Relaxed surfaces of CuV2O6 (P-1)

Miller indices refer to the conventional cell with roughly a = 3.5 Å, b = 4.9 Å, c = 6.5 Å, alpha = 70.0°, beta = 87.8°, gamma = 70.5°. A slab's termination, or an adsorbate's site, needn't be the most stable one. Unless it was free, the lattice is the bulk crystal's, which may come from another functional.

A (01-1) slab (3 Cu, 18 O and 6 V atoms, net moment 3 μB), relaxed in r2SCAN:
27
Lattice="3.5923 0 0 -1.7703 8.9228 0 0 0 25.6189" pbc="T T F"
O -0.21 2.889 7.599
V -0.212 3.248 9.13
O 1.556 7.2 9.095
O 1.586 3.791 9.444
O -0.196 5.265 9.564
Cu 1.533 8.903 9.762
V 1.627 5.703 9.875
O -0.259 1.785 10.022
O -0.313 8.675 10.765
O 1.688 5.994 11.514
V 1.394 0.049 12.424
O -0.411 3.88 12.381
O 3.179 0.529 12.656
Cu -0.407 5.709 12.809
O 1.369 1.967 12.963
V -0.439 2.447 13.194
O -0.403 7.539 13.238
O 1.089 5.424 14.105
O -0.502 2.744 14.854
O 1.215 0.711 15.597
V 1.15 5.716 15.744
Cu 1.245 2.515 15.857
O -0.618 6.154 16.055
O 1.192 7.628 16.175
O 1.221 4.219 16.524
V -0.602 8.171 16.489
O -0.604 8.53 18.02
